Relaxed point defects in Sr2SiS4 (Pnma)

Each is one defect in a periodic cell, named by the atoms that it adds and removes. Nearby atoms may have rearranged, and its site needn't be the most stable one. Unless it was free, the lattice is the bulk crystal's, which may come from another functional.

One S vacancy (S31Si8Sr16, charge -2), loosely relaxed in r2SCAN:
55
Lattice="0 8.7167 -6.3871 0 8.7167 6.3871 14.1417 0 0" pbc="T T T"
S 9.487 8.163 -5.036
S 12.836 10.896 -4.759
S 13.498 6.523 -4.579
S 2.359 8.221 -4.64
Si 1.361 6.522 -3.807
Sr 3.224 10.894 -3.484
Sr 7.163 8.734 -3.246
Sr 7.008 4.319 -3.06
Sr 10.97 6.502 -3.071
Si 12.822 10.896 -2.638
S 0.7 10.894 -1.9
S 11.753 3.87 -1.787
S 11.817 9.193 -1.819
S 11.822 12.601 -1.818
S 1.303 6.54 -1.679
S 8.389 6.591 -1.557
S 8.404 15.21 -1.556
S 4.724 9.178 -1.538
S 4.722 12.607 -1.535
S 7.689 10.895 -1.408
S 4.637 3.907 -1.303
S 7.569 2.182 -1.124
Si 5.685 10.892 -0.597
Si 5.545 2.178 -0.168
Sr 3.935 6.555 -0.193
Sr 3.932 15.232 -0.197
Sr 0.008 4.353 -0.029
Sr 0.029 8.73 -0.025
Sr 0.03 13.061 -0.024
Sr 10.218 10.896 0.072
Sr 10.152 2.184 0.192
Si 8.43 6.614 0.588
Si 8.434 15.181 0.586
S 9.484 4.911 1.349
S 6.438 6.567 1.389
S 9.402 8.331 1.436
S 9.405 13.464 1.433
S 6.439 15.224 1.379
S 5.75 10.895 1.583
S 12.795 10.894 1.633
S 2.355 4.849 1.749
S 13.5 6.552 1.806
S 2.374 8.255 1.772
S 2.372 13.534 1.773
Si 1.361 6.551 2.58
Sr 7.167 4.347 3.158
Sr 3.227 10.893 3.155
Sr 10.973 6.577 3.309
Sr 7.011 8.76 3.329
Si 12.759 10.895 3.764
S 0.62 10.894 4.51
S 11.75 9.207 4.603
S 1.3 6.536 4.709
S 4.639 9.167 5.086
Sr 0.007 8.722 6.36

One S vacancy (S31Si8Sr16, charge -1, atomic moments summing to 0.2 μB), loosely relaxed in r2SCAN:
55
Lattice="0 8.7167 -6.3871 0 8.7167 6.3871 14.1417 0 0" pbc="T T T"
S 9.543 8.1 -5.075
S 12.845 10.897 -4.751
S 13.498 6.526 -4.582
S 2.371 8.225 -4.633
Si 1.359 6.528 -3.812
Sr 3.219 10.893 -3.483
Sr 7.242 8.862 -3.336
Sr 10.97 6.495 -3.054
Sr 7.009 4.342 -3.045
Si 12.823 10.896 -2.638
S 0.7 10.895 -1.887
S 11.738 3.869 -1.776
S 11.81 9.195 -1.823
S 11.812 12.599 -1.824
S 1.306 6.549 -1.693
S 8.369 6.658 -1.533
S 4.741 9.21 -1.523
S 4.74 12.578 -1.523
S 8.376 15.14 -1.533
S 4.596 3.923 -1.362
S 7.699 10.896 -1.279
S 7.551 2.181 -1.153
Si 5.694 10.894 -0.59
Si 5.502 2.179 -0.236
Sr 3.95 6.557 -0.184
Sr 3.949 15.229 -0.186
Sr 14.133 4.364 -0.032
Sr 0.029 8.737 -0.023
Sr 0.028 13.055 -0.022
Sr 10.243 10.898 0.113
Sr 10.098 2.182 0.251
Si 8.434 6.645 0.592
Si 8.436 15.149 0.592
S 9.542 4.976 1.311
S 6.447 6.55 1.394
S 6.447 15.242 1.391
S 9.392 8.351 1.461
S 5.689 10.895 1.539
S 9.393 13.444 1.462
S 12.821 10.896 1.663
S 2.371 4.847 1.757
S 13.499 6.55 1.803
S 2.377 8.245 1.773
S 2.375 13.545 1.775
Si 1.36 6.546 2.575
Sr 7.242 4.216 3.056
Sr 3.182 10.892 3.14
Sr 10.972 6.583 3.329
Sr 7.011 8.735 3.343
Si 12.747 10.895 3.785
S 0.612 10.894 4.53
S 11.735 9.207 4.612
S 1.305 6.526 4.694
S 4.6 9.149 5.027
Sr 14.13 8.71 6.356

One Sr vacancy (S32Si8Sr15, charge -2), relaxed in r2SCAN:
55
Lattice="0 8.7167 -6.3871 0 8.7167 6.3871 14.1417 0 0" pbc="T T T"
S 9.4 8.258 -4.984
S 12.759 10.94 -4.652
S 13.632 6.821 -4.596
S 2.747 8.091 -4.27
Si 1.396 6.548 -3.739
Sr 3.08 10.872 -3.307
Sr 7.011 8.708 -3.21
Sr 11.128 6.603 -3.116
Si 12.727 10.969 -2.578
S 11.831 3.939 -1.825
S 0.582 10.988 -1.771
S 11.733 9.248 -1.74
S 11.693 12.647 -1.714
S 1.24 6.433 -1.612
S 8.386 6.525 -1.57
S 8.419 15.241 -1.539
S 4.681 3.848 -1.434
S 4.712 9.23 -1.365
S 4.72 12.606 -1.389
S 7.712 2.198 -1.333
S 7.727 10.889 -1.347
Si 5.706 2.169 -0.594
Si 5.73 10.918 -0.559
Sr 3.88 6.527 -0.235
Sr 3.81 15.267 -0.101
Sr 0.066 4.146 -0.024
Sr -0.001 8.71 -0.004
Sr 14.082 13.286 0.017
Sr 10.324 2.161 0.091
Sr 10.257 10.901 0.23
Si 8.407 6.509 0.549
Si 8.432 15.26 0.582
S 6.411 6.538 1.34
S 6.425 15.23 1.321
S 9.417 4.82 1.38
S 9.426 8.197 1.353
S 9.457 13.581 1.424
S 5.721 2.187 1.528
S 5.748 10.899 1.561
S 12.904 10.995 1.595
S 2.45 4.78 1.708
S 2.407 8.183 1.732
S 13.553 6.438 1.761
S 2.315 13.485 1.817
Si 1.411 6.459 2.562
Sr 3.009 10.825 3.109
Sr 7.069 4.355 3.19
Sr 7.129 8.721 3.199
Sr 7.067 13.071 3.187
Sr 11.06 6.556 3.295
Si 12.741 10.876 3.723
S 11.386 9.338 4.257
S 1.378 6.49 4.636
S 0.501 10.603 4.588
S 4.74 9.168 4.974

One Sr vacancy (S32Si8Sr15, charge -1, atomic moments summing to 0.6 μB), relaxed in r2SCAN:
55
Lattice="0 8.7167 -6.3871 0 8.7167 6.3871 14.1417 0 0" pbc="T T T"
S 9.409 8.264 -5
S 12.766 10.881 -4.661
S 13.643 6.799 -4.568
S 2.658 8.107 -4.319
Si 1.41 6.51 -3.711
Sr 3.101 10.899 -3.297
Sr 7.034 8.714 -3.212
Sr 11.066 6.627 -3.102
Si 12.731 10.947 -2.582
S 11.828 3.954 -1.835
S 0.589 10.973 -1.785
S 11.738 9.238 -1.73
S 11.704 12.636 -1.74
S 1.263 6.412 -1.598
S 8.392 6.536 -1.564
S 8.418 15.243 -1.54
S 4.677 3.841 -1.433
S 4.704 9.213 -1.38
S 7.714 10.89 -1.351
S 4.71 12.599 -1.387
S 7.714 2.193 -1.339
Si 5.708 2.166 -0.59
Si 5.719 10.904 -0.565
Sr 3.917 6.513 -0.206
Sr 3.843 15.249 -0.128
Sr 0.042 4.146 0.034
Sr 14.14 8.714 -0.006
Sr 14.098 13.278 -0.047
Sr 10.297 2.18 0.116
Sr 10.224 10.915 0.197
Si 8.419 6.523 0.555
Si 8.431 15.263 0.58
S 6.425 6.537 1.344
S 6.424 15.238 1.328
S 9.429 4.828 1.376
S 9.435 8.214 1.367
S 9.46 13.587 1.423
S 5.721 2.185 1.53
S 5.744 10.89 1.554
S 12.879 11.014 1.588
S 2.435 4.792 1.73
S 2.399 8.188 1.719
S 13.55 6.452 1.773
S 2.313 13.474 1.824
Si 1.407 6.479 2.573
Sr 3.07 10.799 3.093
Sr 7.071 4.355 3.19
Sr 7.107 8.714 3.202
Sr 7.067 13.073 3.188
Sr 11.039 6.529 3.287
Si 12.729 10.916 3.701
S 11.473 9.323 4.303
S 0.495 10.625 4.559
S 1.371 6.546 4.652
S 4.731 9.163 4.989

One Si vacancy (S32Si7Sr16, charge -4), loosely relaxed in r2SCAN:
55
Lattice="0 8.7167 -6.3871 0 8.7167 6.3871 14.1417 0 0" pbc="T T T"
S 9.531 8.044 -4.998
S 12.864 10.895 -4.666
S 13.423 6.513 -4.577
S 2.209 8.283 -4.618
Si 1.287 6.584 -3.774
Sr 7.043 8.738 -3.151
Sr 7.042 13.049 -3.15
Sr 10.957 6.452 -3.014
Sr 3.38 10.895 -3.012
S 8.865 10.89 -2.782
Si 12.873 10.896 -2.548
S 11.929 9.149 -1.761
S 0.72 10.897 -1.763
S 11.93 12.643 -1.762
S 11.655 3.845 -1.681
S 1.165 6.538 -1.654
S 4.624 8.7 -1.737
S 4.627 13.088 -1.747
S 8.418 6.58 -1.526
S 8.42 15.208 -1.525
S 4.671 3.88 -1.32
S 7.726 2.18 -1.195
Si 5.69 2.177 -0.521
Sr 9.998 10.897 -0.208
Sr 3.905 6.56 -0.136
Sr 3.904 15.222 -0.141
Sr 14.067 4.349 -0.013
Sr 0.041 8.759 0.076
Sr 0.038 13.034 0.077
Si 8.444 6.655 0.584
Si 8.443 15.137 0.586
Sr 9.98 2.179 0.766
S 9.533 5.032 1.39
S 6.473 6.556 1.365
S 9.431 8.379 1.393
S 9.429 13.413 1.394
S 6.47 15.233 1.365
S 5.677 2.177 1.563
S 5.881 10.893 1.73
S 12.652 10.896 1.696
S 2.201 4.788 1.767
S 13.422 6.567 1.809
S 2.331 8.207 1.871
S 2.329 13.581 1.872
Si 1.285 6.49 2.612
Sr 3.365 10.894 2.998
Sr 7.013 8.797 3.204
Sr 7.01 12.992 3.203
Sr 10.958 6.626 3.376
Si 12.666 10.896 3.825
S 0.57 10.896 4.501
S 1.162 6.536 4.732
S 11.656 9.231 4.708
S 4.673 9.191 5.065
Sr 14.072 8.728 6.374

One interstitial S atom (S33Si8Sr16, charge -2), relaxed in r2SCAN:
57
Lattice="0 8.7167 -6.3871 0 8.7167 6.3871 14.1417 0 0" pbc="T T T"
S 9.481 8.238 -4.961
S 2.384 8.241 -4.55
S 13.507 6.535 -4.526
Si 1.359 6.535 -3.76
Sr 3.103 10.894 -3.266
Sr 7.131 8.761 -3.166
Sr 6.94 13.12 -3.114
Sr 10.977 6.536 -2.839
Si 12.737 11.046 -2.678
S 11.594 3.653 -1.994
S 11.591 9.42 -1.995
S 0.558 10.833 -1.824
S 11.818 12.78 -1.832
S 1.385 6.535 -1.66
S 8.17 6.536 -1.51
S 1.58 15.25 -1.499
S 8.421 15.253 -1.522
S 4.727 3.874 -1.384
S 4.728 9.196 -1.383
S 7.687 2.118 -1.303
S 7.687 10.956 -1.304
S 4.627 12.574 -1.29
Si 5.695 2.18 -0.525
Si 5.695 10.891 -0.525
Sr 13.823 4.582 -0.097
Sr 3.908 6.534 -0.15
S 11.733 6.533 -0.134
Sr 13.822 8.489 -0.098
Sr 0.04 13.069 -0.012
Sr 4.011 15.25 0.023
Sr 10.261 2.131 0.123
Sr 10.261 10.945 0.122
Si 8.278 6.536 0.608
Si 8.498 15.253 0.59
S 9.146 4.744 1.4
S 6.293 6.536 1.435
S 9.145 8.33 1.397
S 9.481 13.553 1.426
S 6.511 15.252 1.425
S 5.726 2.177 1.591
S 12.883 2.297 1.588
S 12.881 10.772 1.59
S 5.726 10.893 1.591
S 2.383 13.544 1.838
S 2.61 4.824 1.881
S 2.611 8.245 1.879
S 13.871 6.535 2.088
Si 1.685 6.535 2.759
Sr 11.081 6.539 2.792
Sr 3.105 10.889 3.12
Sr 7.131 13.027 3.22
Sr 6.942 8.668 3.274
Si 12.737 10.742 3.71
S 11.815 9.009 4.557
S 0.559 10.95 4.564
S 4.629 9.212 5.098
Sr 0.039 8.715 6.375

One interstitial Sr atom (S32Si8Sr17, charge +2), relaxed in r2SCAN:
57
Lattice="0 8.7167 -6.3871 0 8.7167 6.3871 14.1417 0 0" pbc="T T T"
S 5.459 10.332 -5.013
S 13.402 6.533 -4.692
S 9.453 8.355 -4.736
S 12.681 10.903 -4.748
S 2.304 8.213 -4.626
Si 1.239 6.521 -3.887
Sr 2.942 10.843 -3.383
Sr 7.004 8.602 -3.086
Sr 11.036 6.494 -3.045
Si 12.604 10.863 -2.643
S 0.47 10.941 -1.899
S 11.757 3.869 -1.793
S 1.068 6.505 -1.774
S 11.676 9.166 -1.76
S 11.523 12.545 -1.791
Sr 8.345 13.04 -1.773
S 5.276 12.721 -1.707
S 8.479 6.346 -1.551
S 4.543 9.39 -1.465
S 7.595 2.166 -1.372
S 4.654 3.83 -1.255
S 7.796 10.384 -0.992
Si 5.575 1.951 -0.715
Si 5.763 10.91 -0.617
Sr 3.672 6.723 -0.486
Sr 3.932 15.272 -0.198
Sr 14.072 13.116 -0.096
Sr 14.131 4.319 0.009
Sr 14.101 8.717 -0.048
Sr 10.12 2.178 0.107
Sr 10.391 10.725 0.408
Si 8.294 6.542 0.537
Si 8.479 15.504 0.628
S 6.262 7.069 0.92
S 9.393 13.621 1.172
S 6.458 15.3 1.288
S 9.518 8.06 1.383
S 5.571 11.107 1.469
S 8.784 4.73 1.624
Sr 5.716 4.41 1.697
S 2.533 4.893 1.707
S 2.376 8.274 1.677
S 13.001 10.927 1.686
S 2.306 13.571 1.701
S 13.583 6.497 1.805
Si 1.447 6.574 2.556
Sr 7.061 8.86 3.003
Sr 3.016 10.946 2.961
Sr 7.021 13.088 3.15
Sr 11.116 6.595 3.293
Si 12.82 10.913 3.8
S 11.743 9.228 4.536
S 0.653 10.89 4.614
S 1.363 6.538 4.661
S 4.609 9.094 4.65
S 8.599 7.123 4.927
Sr 14.087 8.715 6.349

One interstitial Si atom (S32Si9Sr16, charge +4), loosely relaxed in r2SCAN:
57
Lattice="0 8.7167 -6.3871 0 8.7167 6.3871 14.1417 0 0" pbc="T T T"
Sr 14.021 8.686 -6.271
S 9.383 8.189 -5.015
S 2.392 8.309 -4.828
S 13.583 6.569 -4.369
Si 1.509 6.673 -3.796
Sr 6.983 8.7 -3.265
Sr 10.957 6.586 -3.156
Sr 3.135 10.732 -3.229
Sr 6.921 13.035 -3.015
Si 12.604 11.15 -2.495
S 11.538 9.416 -1.975
S 0.475 10.983 -1.901
S 1.671 6.976 -1.708
S 8.5 6.541 -1.586
S 11.689 12.81 -1.619
S 8.452 15.195 -1.567
S 7.484 2.365 -1.423
S 4.349 3.843 -1.37
S 12.218 4.157 -1.388
S 7.69 10.822 -1.407
S 4.718 9.116 -1.341
S 4.615 12.493 -1.299
Sr 1.199 4.359 -0.679
Si 5.508 2.181 -0.596
Si 5.727 10.821 -0.562
Sr 3.809 15.221 -0.282
Sr 13.864 8.688 -0.211
Sr 4.165 6.621 0.054
Sr 9.778 2.011 0.164
Sr 10.068 11.018 0.192
Sr 0.009 13.061 0.178
Si 8.701 6.686 0.466
Si 8.356 15.212 0.553
Si 12.061 4.461 0.771
S 6.333 15.315 1.205
S 9.98 4.85 1.294
S 13.323 6.092 1.383
S 6.826 6.381 1.37
S 9.725 8.26 1.394
S 5.675 2.207 1.516
S 5.867 10.781 1.544
S 9.295 13.548 1.495
S 12.594 2.562 1.617
S 1.971 8.114 1.689
S 2.539 4.771 1.92
S 12.624 11.099 1.874
S 2.423 13.593 1.896
Si 1.347 6.338 2.595
Sr 3.212 10.737 2.829
Sr 6.769 13.176 3.115
Sr 7.187 8.712 3.252
Sr 11.124 6.727 3.549
Si 12.878 10.844 3.914
S 0.729 10.556 4.474
S 0.891 6.465 4.614
S 11.651 9.378 4.778
S 4.654 9.154 4.896

One interstitial Si atom (S32Si9Sr16, charge +3, atomic moments summing to 0.5 μB), loosely relaxed in r2SCAN:
57
Lattice="0 8.7167 -6.3871 0 8.7167 6.3871 14.1417 0 0" pbc="T T T"
Sr 14.039 8.698 -6.294
S 9.411 8.165 -4.985
S 2.381 8.312 -4.775
S 13.563 6.543 -4.423
Si 1.477 6.644 -3.807
Sr 3.161 10.8 -3.258
Sr 6.798 4.443 -3.242
Sr 7.017 8.681 -3.229
Sr 10.968 6.546 -3.095
Sr 6.994 13.028 -3.071
Si 12.603 11.169 -2.565
S 11.566 9.416 -2.02
S 0.479 10.976 -1.974
S 1.59 6.88 -1.706
S 11.695 12.806 -1.621
S 12.116 4.039 -1.481
S 8.464 6.489 -1.547
S 8.439 15.202 -1.541
S 7.526 2.339 -1.411
S 4.715 9.152 -1.365
S 7.71 10.824 -1.392
S 4.396 3.846 -1.345
S 4.673 12.531 -1.328
Si 5.544 2.184 -0.587
Si 5.738 10.843 -0.568
Sr 1.007 4.345 -0.496
Sr 3.835 15.245 -0.266
Sr 13.9 8.706 -0.166
Sr 4.097 6.641 0.013
Sr 9.868 1.968 0.123
Sr 0.043 13.06 0.111
Sr 10.115 10.975 0.184
Si 8.616 6.594 0.526
Si 8.374 15.196 0.579
Si 11.918 4.631 0.706
S 6.354 15.299 1.247
S 9.722 4.778 1.393
S 6.694 6.434 1.388
S 9.666 8.207 1.384
S 5.714 2.176 1.525
S 13.429 6.147 1.509
S 5.853 10.803 1.541
S 9.319 13.52 1.501
S 12.551 2.686 1.571
S 2.068 8.194 1.705
S 12.72 10.969 1.758
S 2.573 4.848 1.94
S 2.436 13.599 1.855
Si 1.347 6.426 2.61
Sr 3.211 10.78 2.877
Sr 7.171 8.711 3.242
Sr 11.088 6.69 3.511
Si 12.874 10.833 3.841
S 0.727 10.611 4.476
S 1.032 6.527 4.68
S 11.687 9.309 4.701
S 4.677 9.163 4.911

S in place of one Sr atom (S33Si8Sr15, charge +2), loosely relaxed in r2SCAN:
56
Lattice="0 8.7167 -6.3871 0 8.7167 6.3871 14.1417 0 0" pbc="T T T"
S 14.001 8.863 -6.113
S 13.33 6.93 -4.852
S 9.471 8.175 -4.923
S 1.926 8.52 -4.864
S 13.056 10.544 -4.85
Si 1.161 6.71 -3.913
Sr 3.236 10.997 -3.368
Sr 7.078 8.698 -3.178
Sr 7.081 13.089 -3.165
Sr 10.931 6.38 -3.011
Si 12.95 10.575 -2.587
S 11.82 12.319 -2.2
S 1.165 6.682 -1.818
S 11.881 8.977 -1.754
S 0.738 10.802 -1.778
S 11.894 3.742 -1.624
S 8.386 6.515 -1.528
S 8.428 15.28 -1.533
S 7.725 2.207 -1.379
S 4.679 3.905 -1.379
S 4.661 9.215 -1.439
S 4.692 12.624 -1.377
S 7.695 10.887 -1.327
Si 5.729 2.206 -0.585
Si 5.683 10.899 -0.581
Sr 14.049 13.153 -0.181
Sr 3.883 15.311 -0.236
Sr 3.935 6.593 -0.13
Sr 0.17 4.384 -0.004
Sr 0.03 8.712 0.144
Sr 10.241 10.815 0.093
Sr 10.137 2.128 0.24
Si 8.442 6.523 0.589
Si 8.438 15.235 0.582
S 9.454 13.495 1.347
S 6.422 15.251 1.321
S 9.46 4.827 1.408
S 6.447 6.535 1.356
S 9.482 8.22 1.408
S 5.81 2.178 1.529
S 5.681 10.88 1.535
S 2.162 13.734 1.719
S 13.506 6.48 1.837
S 2.377 8.274 1.841
S 2.407 4.916 1.889
S 12.941 10.829 1.901
Si 1.337 6.602 2.669
Sr 3.131 10.92 3.093
Sr 7.063 8.728 3.181
Sr 7.039 13.066 3.156
Sr 10.988 6.505 3.329
Si 12.902 10.75 4.012
S 1.196 6.688 4.781
S 12.036 9.015 4.993
S 4.703 9.235 4.982
S 0.712 10.551 4.962

S in place of one Sr atom (S33Si8Sr15, charge -2), loosely relaxed in r2SCAN:
56
Lattice="0 8.7167 -6.3871 0 8.7167 6.3871 14.1417 0 0" pbc="T T T"
Sr 14.086 8.734 -6.334
S 9.425 8.279 -4.968
S 12.644 10.875 -4.748
S 2.22 8.112 -4.619
Si 1.235 6.415 -3.874
Sr 7.062 4.558 -3.113
Sr 11.009 6.563 -3.066
Sr 6.935 8.807 -3.127
Si 12.756 10.891 -2.625
S 4.11 8.603 -2.391
S 0.631 10.851 -2.056
S 11.765 3.88 -1.804
S 1.07 6.365 -1.752
S 11.686 9.224 -1.785
S 11.753 12.615 -1.808
S 7.757 2.237 -1.531
S 8.435 6.65 -1.516
S 8.377 15.305 -1.545
S 4.722 3.886 -1.393
S 7.801 11.114 -1.373
S 4.662 12.6 -1.361
S 5.196 9.114 -0.659
Si 5.804 2.204 -0.612
Si 5.866 11.172 -0.461
Sr 3.757 6.525 -0.255
Sr 0.026 8.739 -0.172
Sr 0.116 13.017 -0.224
Sr 3.862 15.264 -0.114
Sr 10.124 2.203 0.116
Sr 14.123 4.296 0.124
Sr 10.255 10.962 0.198
Si 8.407 6.581 0.597
Si 8.412 15.318 0.577
S 6.394 6.547 1.314
S 6.422 15.348 1.333
S 9.417 4.884 1.404
S 9.422 8.278 1.421
S 9.413 13.616 1.41
S 5.994 2.221 1.451
S 12.886 10.909 1.643
S 2.317 8.348 1.699
S 5.931 11.131 1.651
S 2.309 13.439 1.739
S 13.396 15.092 1.662
S 2.33 4.928 1.804
S 13.453 6.639 1.768
Si 1.336 6.622 2.524
Sr 7.045 8.743 3.144
Sr 3.192 10.895 3.066
Sr 6.927 4.406 3.15
Sr 10.978 6.56 3.335
Si 12.799 10.91 3.763
S 11.747 9.224 4.57
S 0.639 10.892 4.577
S 1.283 6.676 4.656
S 4.763 9.207 4.987

S in place of one Sr atom (S33Si8Sr15, charge -4), relaxed in r2SCAN:
56
Lattice="0 8.7167 -6.3871 0 8.7167 6.3871 14.1417 0 0" pbc="T T T"
Sr 0.426 9.019 -6.019
S 9.469 8.177 -4.945
S 12.587 10.893 -4.657
S 13.582 6.559 -4.501
S 2.605 7.922 -4.246
Si 1.414 6.326 -3.646
Sr 6.95 8.7 -3.161
Sr 6.962 13.085 -3.155
Sr 11.044 6.499 -3.053
Si 12.715 10.9 -2.554
S 0.564 10.908 -1.883
S 11.478 3.896 -1.763
S 11.673 12.615 -1.758
S 11.684 9.183 -1.747
S 8.41 6.533 -1.568
S 8.406 15.26 -1.566
S 1.205 6.325 -1.513
S 7.645 10.89 -1.364
S 5.126 3.956 -1.289
S 4.714 9.148 -1.314
S 4.705 12.614 -1.334
Si 6.149 2.178 -0.691
Si 5.626 10.887 -0.543
Sr 3.813 6.605 -0.042
Sr 14.113 8.756 0.016
Sr 14.094 13.069 0.005
Sr 3.818 15.149 -0.049
Sr 10.113 10.897 0.094
Sr 9.988 2.184 0.245
S 2.49 2.213 0.28
Sr 0.378 4.08 0.333
Si 8.442 6.523 0.548
Si 8.447 15.268 0.549
S 6.772 2.18 1.323
S 6.437 6.49 1.3
S 9.447 8.234 1.334
S 9.47 13.564 1.333
S 6.442 15.283 1.299
S 9.473 4.903 1.442
S 5.698 10.901 1.578
S 12.56 10.918 1.612
S 13.57 6.552 1.886
S 2.291 8.524 1.903
S 2.272 13.265 1.902
S 2.56 5.144 2.143
Si 1.404 6.762 2.747
Sr 7.067 8.694 3.041
Sr 7.097 13.091 3.046
Sr 11.035 6.594 3.33
Sr 3.032 10.898 3.844
Si 12.417 10.902 3.76
S 0.212 10.878 4.495
S 11.431 9.209 4.593
S 7.996 10.885 4.577
S 1.205 6.773 4.882
S 5.113 9.119 5.11

S in place of one Sr atom (S33Si8Sr15, charge -1, atomic moments summing to 0.6 μB), loosely relaxed in r2SCAN:
56
Lattice="0 8.7167 -6.3871 0 8.7167 6.3871 14.1417 0 0" pbc="T T T"
Sr 14.11 8.794 -6.282
S 9.527 8.213 -5.099
S 12.63 10.889 -4.72
S 13.496 6.449 -4.645
S 2.325 8.17 -4.48
Si 1.316 6.433 -3.776
Sr 7.221 8.803 -3.321
Sr 7.022 4.53 -3.168
Sr 11.033 6.531 -3.094
Si 12.745 10.892 -2.596
S 4.374 8.368 -2.457
S 0.613 10.85 -1.995
S 11.769 3.902 -1.79
S 11.67 9.21 -1.785
S 11.742 12.618 -1.782
S 1.159 6.397 -1.661
S 7.769 2.225 -1.598
S 8.443 6.638 -1.572
S 4.733 3.868 -1.392
S 7.669 10.956 -1.374
S 4.697 12.747 -1.449
S 4.549 9.353 -0.691
Si 5.833 2.186 -0.649
Si 5.75 11.229 -0.53
Sr 0.101 13.039 -0.164
Sr 3.755 6.403 -0.107
Sr 14.13 8.747 -0.096
Sr 3.862 15.312 -0.135
Sr 10.136 2.223 0.079
Sr 14.094 4.321 0.174
Sr 10.24 10.944 0.173
Si 8.438 6.597 0.544
Si 8.428 15.267 0.513
S 6.411 6.581 1.238
S 6.44 15.349 1.292
S 6.061 2.189 1.419
S 9.439 4.902 1.36
S 9.433 8.286 1.392
S 9.391 13.568 1.378
S 5.77 11.085 1.571
S 12.868 10.936 1.661
S 13.444 6.642 1.827
S 2.312 8.304 1.766
S 2.371 13.487 1.775
S 2.285 4.882 1.917
Si 1.312 6.606 2.606
Sr 6.987 4.397 3.088
Sr 7.037 8.73 3.1
Sr 3.127 10.89 3.104
Sr 10.975 6.573 3.347
Si 12.796 10.927 3.782
S 11.776 9.232 4.597
S 0.629 10.937 4.613
S 1.252 6.696 4.739
S 8.353 6.539 4.787
S 4.777 9.201 4.962

S in place of one Sr atom (S33Si8Sr15, charge -3, atomic moments summing to 0.6 μB), loosely relaxed in r2SCAN:
56
Lattice="0 8.7167 -6.3871 0 8.7167 6.3871 14.1417 0 0" pbc="T T T"
Sr 0.159 8.885 -6.157
S 9.504 8.173 -4.899
S 12.585 10.9 -4.648
S 13.519 6.491 -4.522
S 2.455 8.033 -4.381
Si 1.378 6.388 -3.706
Sr 7.026 8.711 -3.098
Sr 7.032 13.079 -3.094
Sr 11.036 6.482 -2.994
Si 12.726 10.901 -2.541
S 0.585 10.905 -1.902
S 11.7 9.187 -1.72
S 11.694 12.613 -1.724
S 11.628 3.882 -1.647
S 1.229 6.38 -1.572
S 8.414 6.504 -1.513
S 8.414 15.29 -1.513
S 4.713 9.152 -1.326
S 7.654 10.894 -1.28
S 4.71 12.631 -1.333
S 5.085 3.919 -1.242
Si 6.183 2.178 -0.667
Si 5.607 10.894 -0.541
Sr 3.83 6.589 -0.055
Sr 3.831 15.192 -0.059
S 2.187 2.191 -0.025
Sr 0.015 8.764 -0.016
Sr 0.002 13.045 -0.014
Sr 10.144 10.899 0.148
Sr 0.15 4.204 0.226
Sr 9.971 2.182 0.299
Si 8.449 6.516 0.604
Si 8.451 15.277 0.604
S 6.784 2.179 1.349
S 6.439 6.458 1.344
S 6.44 15.325 1.344
S 9.438 8.241 1.393
S 9.447 13.556 1.394
S 9.508 4.907 1.488
S 5.648 10.898 1.596
S 12.597 10.901 1.693
S 13.518 6.605 1.863
S 2.33 8.444 1.872
S 2.321 13.35 1.872
S 2.444 5.044 2.009
Si 1.376 6.696 2.682
Sr 7.039 8.685 3.067
Sr 7.05 13.104 3.07
Sr 11.034 6.607 3.391
Sr 3.182 10.897 3.557
Si 12.525 10.899 3.827
S 0.416 10.897 4.403
S 8.017 10.892 4.58
S 11.627 9.2 4.743
S 1.227 6.707 4.816
S 5.081 9.155 5.149

Sr in place of one S atom (S31Si8Sr17, charge +2), relaxed in r2SCAN:
56
Lattice="0 8.7167 -6.3871 0 8.7167 6.3871 14.1417 0 0" pbc="T T T"
S 9.341 8.267 -4.925
S 13.187 10.896 -4.624
S 2.259 8.386 -4.54
S 13.434 6.515 -4.434
Si 1.288 6.612 -3.706
Sr 6.918 13.079 -3.151
Sr 7.156 4.343 -3.13
Sr 6.928 8.717 -3.149
Sr 10.883 6.631 -2.956
Sr 2.601 10.887 -2.576
Si 13.152 10.895 -2.415
S 11.677 3.862 -1.77
S 11.891 9.212 -1.78
S 11.897 12.583 -1.779
S 1.319 6.67 -1.597
S 1.324 15.129 -1.597
S 8.283 6.566 -1.465
S 8.277 15.227 -1.465
S 4.633 3.828 -1.402
S 7.646 10.901 -1.348
S 7.736 2.179 -1.19
S 4.604 9.209 -1.238
S 4.594 12.578 -1.238
Si 5.752 2.179 -0.535
Si 5.699 10.897 -0.489
Sr 3.917 6.513 -0.068
Sr 3.92 15.278 -0.068
Sr 13.893 4.501 0.005
Sr 13.891 17.293 0.004
Sr 14.033 8.708 0.115
Sr 10.24 10.901 0.08
Sr 14.044 13.084 0.109
Sr 2.746 2.18 0.266
Sr 10.326 2.182 0.375
Si 8.384 6.547 0.65
Si 8.383 15.247 0.65
S 6.389 6.59 1.444
S 9.463 8.214 1.434
S 9.462 13.58 1.434
S 6.39 15.204 1.449
S 9.339 4.81 1.467
S 5.449 2.178 1.577
S 5.831 10.896 1.619
S 12.853 10.9 1.726
S 2.26 4.69 1.847
S 2.337 8.131 1.861
S 2.339 13.663 1.866
S 13.434 6.559 1.959
Si 1.29 6.464 2.68
Sr 3.147 10.895 2.816
Sr 7.155 8.733 3.255
Sr 10.879 6.448 3.434
Si 12.713 10.898 3.834
S 11.676 9.218 4.616
S 0.631 10.896 4.631
S 4.632 9.247 4.984
